Relaxed crystal structures

SrCa2B12O21 (Pm), relaxed in r2SCAN:
{"group": "Pm", "cell": {"a": 6.08, "b": 10.632, "c": 9.489, "beta": 106.25}, "sites": [["Sr", "1a", 0.2043, 0, 0.0891], ["Ca", "1a", 0.8659, 0, 0.4351], ["Ca", "1a", 0.5361, 0, 0.7678], ["Ca", "1b", 0.6273, 0.5, 0.0631], ["Ca", "1b", 0.2982, 0.5, 0.4007], ["Sr", "1b", 0.9797, 0.5, 0.7281], ["B", "2c", 0.1137, 0.3793, 0.061], ["B", "2c", 0.7781, 0.3792, 0.3923], ["B", "2c", 0.4481, 0.3788, 0.7264], ["B", "2c", 0.7179, 0.1217, 0.1133], ["B", "2c", 0.3818, 0.12, 0.4446], ["B", "2c", 0.047, 0.1211, 0.7751], ["B", "2c", 0.4596, 0.25, 0.2211], ["B", "2c", 0.1237, 0.249, 0.5525], ["B", "2c", 0.7902, 0.2485, 0.8873], ["B", "2c", 0.3874, 0.2502, 0.9348], ["B", "2c", 0.0556, 0.2521, 0.2692], ["B", "2c", 0.7177, 0.2501, 0.6005], ["O", "1a", 0.3482, 0, 0.373], ["O", "1a", 0.0134, 0, 0.7035], ["O", "1a", 0.6818, 0, 0.0419], ["O", "1b", 0.2201, 0.5, 0.0557], ["O", "1b", 0.8882, 0.5, 0.3964], ["O", "1b", 0.5518, 0.5, 0.7249], ["O", "2c", 0.5928, 0.363, 0.259], ["O", "2c", 0.2597, 0.3605, 0.5944], ["O", "2c", 0.9238, 0.3593, 0.9317], ["O", "2c", 0.2861, 0.139, 0.8567], ["O", "2c", 0.9548, 0.1415, 0.1923], ["O", "2c", 0.62, 0.1368, 0.528], ["O", "2c", 0.0404, 0.3682, 0.193], ["O", "2c", 0.6929, 0.3635, 0.5193], ["O", "2c", 0.3701, 0.3655, 0.8572], ["O", "2c", 0.5745, 0.1359, 0.2109], ["O", "2c", 0.2327, 0.1336, 0.5395], ["O", "2c", 0.899, 0.1333, 0.8709], ["O", "2c", 0.3121, 0.2245, 0.3267], ["O", "2c", 0.9751, 0.225, 0.6579], ["O", "2c", 0.6418, 0.2225, 0.9919], ["O", "2c", 0.2963, 0.2748, 0.0687], ["O", "2c", 0.9622, 0.2765, 0.4019], ["O", "2c", 0.6296, 0.2766, 0.7352]]}

Ca2MgB12O21 (Pm), relaxed in r2SCAN:
{"group": "Pm", "cell": {"a": 6.055, "b": 10.595, "c": 9.42, "beta": 106.36}, "sites": [["Mg", "1a", 0.1915, 0, 0.1567], ["Ca", "1a", 0.8678, 0, 0.4415], ["Ca", "1a", 0.5392, 0, 0.7734], ["Ca", "1b", 0.6258, 0.5, 0.0704], ["Ca", "1b", 0.2907, 0.5, 0.3967], ["Mg", "1b", 0.8778, 0.5, 0.7412], ["B", "2c", 0.1132, 0.38, 0.058], ["B", "2c", 0.7823, 0.3803, 0.3951], ["B", "2c", 0.4384, 0.3784, 0.7262], ["B", "2c", 0.7121, 0.119, 0.109], ["B", "2c", 0.3826, 0.1227, 0.4465], ["B", "2c", 0.0528, 0.1204, 0.7816], ["B", "2c", 0.4552, 0.2487, 0.2198], ["B", "2c", 0.1229, 0.2482, 0.5547], ["B", "2c", 0.7924, 0.2506, 0.8868], ["B", "2c", 0.3873, 0.2509, 0.9349], ["B", "2c", 0.0506, 0.2493, 0.2677], ["B", "2c", 0.7245, 0.2523, 0.6044], ["O", "1a", 0.3502, 0, 0.3729], ["O", "1a", 0.012, 0, 0.7081], ["O", "1a", 0.6778, 0, 0.0352], ["O", "1b", 0.2253, 0.5, 0.0666], ["O", "1b", 0.8888, 0.5, 0.3865], ["O", "1b", 0.5477, 0.5, 0.724], ["O", "2c", 0.5883, 0.361, 0.2651], ["O", "2c", 0.2598, 0.3592, 0.5916], ["O", "2c", 0.9257, 0.3669, 0.9212], ["O", "2c", 0.2925, 0.1396, 0.8571], ["O", "2c", 0.9566, 0.1329, 0.1936], ["O", "2c", 0.6212, 0.1416, 0.5244], ["O", "2c", 0.0245, 0.3626, 0.1852], ["O", "2c", 0.7129, 0.3711, 0.5308], ["O", "2c", 0.369, 0.3667, 0.8582], ["O", "2c", 0.5644, 0.1324, 0.2061], ["O", "2c", 0.2339, 0.1321, 0.5408], ["O", "2c", 0.9063, 0.1364, 0.8774], ["O", "2c", 0.3067, 0.2241, 0.3257], ["O", "2c", 0.9778, 0.2229, 0.6598], ["O", "2c", 0.6476, 0.2262, 0.9951], ["O", "2c", 0.2941, 0.2765, 0.068], ["O", "2c", 0.9589, 0.2741, 0.401], ["O", "2c", 0.6282, 0.2754, 0.7357]]}

BaCa2B12O21 (Pm), relaxed in r2SCAN:
{"group": "Pm", "cell": {"a": 6.124, "b": 10.731, "c": 9.543, "beta": 106.13}, "sites": [["Ba", "1a", 0.2058, 0, 0.0854], ["Ca", "1a", 0.8595, 0, 0.4396], ["Ca", "1a", 0.5385, 0, 0.7701], ["Ca", "1b", 0.6195, 0.5, 0.0617], ["Ca", "1b", 0.2978, 0.5, 0.4055], ["Ba", "1b", 0.982, 0.5, 0.7275], ["B", "2c", 0.1155, 0.3792, 0.0634], ["B", "2c", 0.7762, 0.3791, 0.3912], ["B", "2c", 0.4486, 0.3776, 0.726], ["B", "2c", 0.7208, 0.1232, 0.1161], ["B", "2c", 0.3803, 0.1196, 0.4452], ["B", "2c", 0.0449, 0.1219, 0.7721], ["B", "2c", 0.4623, 0.2508, 0.2216], ["B", "2c", 0.1222, 0.2478, 0.5505], ["B", "2c", 0.7896, 0.2477, 0.8879], ["B", "2c", 0.3887, 0.2496, 0.9339], ["B", "2c", 0.0591, 0.2546, 0.2706], ["B", "2c", 0.7152, 0.2497, 0.5994], ["O", "1a", 0.3549, 0, 0.3763], ["O", "1a", 0.0149, 0, 0.7039], ["O", "1a", 0.6894, 0, 0.0486], ["O", "1b", 0.2157, 0.5, 0.051], ["O", "1b", 0.8841, 0.5, 0.3984], ["O", "1b", 0.5407, 0.5, 0.7201], ["O", "2c", 0.5942, 0.3634, 0.2576], ["O", "2c", 0.2632, 0.3557, 0.5949], ["O", "2c", 0.9221, 0.3556, 0.9394], ["O", "2c", 0.2828, 0.1421, 0.8516], ["O", "2c", 0.9537, 0.1479, 0.192], ["O", "2c", 0.6154, 0.1364, 0.5321], ["O", "2c", 0.053, 0.3707, 0.1981], ["O", "2c", 0.6861, 0.3597, 0.5147], ["O", "2c", 0.3776, 0.3645, 0.8588], ["O", "2c", 0.5813, 0.1391, 0.2142], ["O", "2c", 0.2255, 0.1325, 0.535], ["O", "2c", 0.895, 0.1342, 0.8659], ["O", "2c", 0.3141, 0.223, 0.3263], ["O", "2c", 0.9716, 0.2236, 0.6539], ["O", "2c", 0.6388, 0.2181, 0.9894], ["O", "2c", 0.3001, 0.2754, 0.0688], ["O", "2c", 0.9642, 0.2793, 0.4017], ["O", "2c", 0.6348, 0.2803, 0.7359]]}

SrCa2B12O21 (Pmn21), relaxed in r2SCAN:
{"group": "Pmn2_1", "cell": {"a": 10.632, "b": 13.163, "c": 4.209}, "sites": [["Ca", "2a", 0, 0.1003, 0.0042], ["Sr", "2a", 0, 0.4309, 0.9744], ["Ca", "2a", 0, 0.7684, 0.0069], ["B", "4b", 0.3796, 0.0572, 0.0066], ["B", "4b", 0.3789, 0.3897, 0.0093], ["B", "4b", 0.3789, 0.7264, 0.0065], ["B", "4b", 0.2493, 0.2243, 0.9822], ["B", "4b", 0.2493, 0.5606, 0.9864], ["B", "4b", 0.2488, 0.8934, 0.9828], ["O", "2a", 0, 0.2393, 0.3942], ["O", "2a", 0, 0.5747, 0.405], ["O", "2a", 0, 0.9068, 0.3968], ["O", "4b", 0.3602, 0.2837, 0.9267], ["O", "4b", 0.3607, 0.6194, 0.9391], ["O", "4b", 0.3616, 0.9508, 0.9304], ["O", "4b", 0.3664, 0.0741, 0.3458], ["O", "4b", 0.3643, 0.4048, 0.3479], ["O", "4b", 0.3667, 0.7454, 0.345], ["O", "4b", 0.2249, 0.211, 0.341], ["O", "4b", 0.2238, 0.5445, 0.3439], ["O", "4b", 0.2235, 0.8798, 0.3414]]}

SrCa2B12O21 (Pmn21), relaxed in r2SCAN:
{"group": "Pmn2_1", "cell": {"a": 31.902, "b": 4.389, "c": 4.207}, "sites": [["Sr", "2a", 0, 0.2916, 0.9735], ["Ca", "4b", 0.3328, 0.3053, 0.0046], ["B", "4b", 0.1272, 0.1743, 0.0076], ["B", "4b", 0.459, 0.1722, 0.0074], ["B", "4b", 0.7928, 0.1731, 0.0074], ["B", "4b", 0.084, 0.6787, 0.9841], ["B", "4b", 0.4155, 0.6777, 0.9835], ["B", "4b", 0.7497, 0.6781, 0.9839], ["O", "2a", 0, 0.726, 0.4038], ["O", "4b", 0.3328, 0.7182, 0.3966], ["O", "4b", 0.1214, 0.8539, 0.9332], ["O", "4b", 0.4525, 0.8543, 0.9321], ["O", "4b", 0.787, 0.8533, 0.9308], ["O", "4b", 0.1229, 0.227, 0.3464], ["O", "4b", 0.4541, 0.2217, 0.3458], ["O", "4b", 0.7886, 0.2237, 0.3467], ["O", "4b", 0.0752, 0.6352, 0.3416], ["O", "4b", 0.4073, 0.6348, 0.3423], ["O", "4b", 0.7417, 0.6361, 0.3428]]}
